Relaxed structures from a DFT study of the aqueous oxidation of the Si-Sn bond of SiH2(OH)-SnH3 (a cluster model of SiGeSn) by HO2⁻; 3 further explicit waters, multistep oxidation

They can include metastable forms and fragments. Learned potentials proposed many of the starting structures.

The reactants' complex (13 H, 6 O, 1 Si and 1 Sn atoms, charge -1, singlet), relaxed in B3LYP-D4 in a continuum of water:
21
pbc="F F F"
O -0.91 -0.765 0.487
Si -0.925 -1.366 -1.014
Sn 0.34 0.191 -2.66
O 1.134 -1.357 1.953
O 2.202 -1.226 0.986
O 2.369 1.467 0.883
O -3.1 -0.799 1.993
O -0.314 1.805 0.688
H 0.308 -1.154 1.391
H -2.311 -1.53 -1.552
H -0.285 -2.714 -1.107
H 0.199 -0.28 -4.317
H -0.233 1.82 -2.599
H 2.034 0.297 -2.356
H 2.34 -0.239 0.953
H 2.653 1.848 1.728
H 1.397 1.667 0.822
H -2.285 -0.78 1.414
H -3.504 0.073 1.877
H -0.525 2.2 -0.172
H -0.584 0.84 0.601

The products' complex (13 H, 6 O, 1 Si and 1 Sn atoms, charge -1, singlet), relaxed in B3LYP-D4 in a continuum of water:
21
pbc="F F F"
O 1.221 -0.003 -1.342
Si -0.394 -0.337 -1.452
Sn 2.202 1.751 -1.01
O -3.77 -0.245 0.251
O -1.139 -0.347 -0.028
O 2.285 -1.898 0.44
O -0.155 -1.911 1.843
O -0.808 1.792 1.533
H -3.935 0.573 0.742
H -0.47 -1.67 -2.122
H -1.006 0.676 -2.368
H 1.208 2.94 -1.723
H 2.318 1.863 0.688
H 3.688 1.492 -1.8
H -0.574 -1.337 1.126
H 1.995 -1.241 -0.233
H 1.49 -1.991 1.012
H -0.618 -2.761 1.789
H -2.774 -0.273 0.13
H -0.912 0.994 0.938
H 0.149 1.931 1.586

An intermediate (13 H, 6 O, 1 Si and 1 Sn atoms, charge -1, singlet), relaxed in B3LYP-D4 in a continuum of water:
21
pbc="F F F"
O 0.802 1.561 -1.687
Si 1.761 1.76 -0.389
Sn -2.716 0.259 0.535
O -0.086 2.452 1.279
O 0.972 1.475 1.082
O 1.303 -2.325 -0.395
O -0.183 -0.843 -2.157
O 0.427 -1.162 1.932
H -0.542 -1.26 1.844
H 2.839 0.753 -0.286
H 2.237 3.154 -0.412
H -4.473 -0.043 0.714
H -2.662 -0.609 -1.046
H -2.295 -1.257 1.427
H 0.584 -0.217 1.724
H -0.908 1.918 1.068
H -1.087 -0.823 -1.78
H 1.034 -1.932 0.474
H 0.422 0.65 -1.887
H 0.335 -1.424 -1.544
H 2.237 -2.087 -0.498

An intermediate (13 H, 6 O, 1 Si and 1 Sn atoms, charge -1, singlet), relaxed in B3LYP-D4 in a continuum of water:
21
pbc="F F F"
O 1.226 -1.711 -1.345
Si -0.373 -0.943 -1.182
Sn 0.605 1.499 -1.311
O -3.104 -0.823 -0.726
O -1.921 0.045 -0.811
O 1.069 0.764 2.285
O 2.529 -1.328 1.076
O -1.645 0.866 1.782
H 1.746 -1.423 -2.111
H -0.627 -1.753 0.046
H -0.96 -1.475 -2.446
H -0.061 2.719 -0.283
H 0.455 2.182 -2.9
H 2.309 1.56 -1.002
H -2.988 -1.269 0.134
H -1.771 0.611 0.831
H 2.001 -0.604 1.48
H 1.408 1.589 1.906
H 2.113 -1.475 0.194
H -2.109 0.182 2.287
H 0.098 0.787 2.098
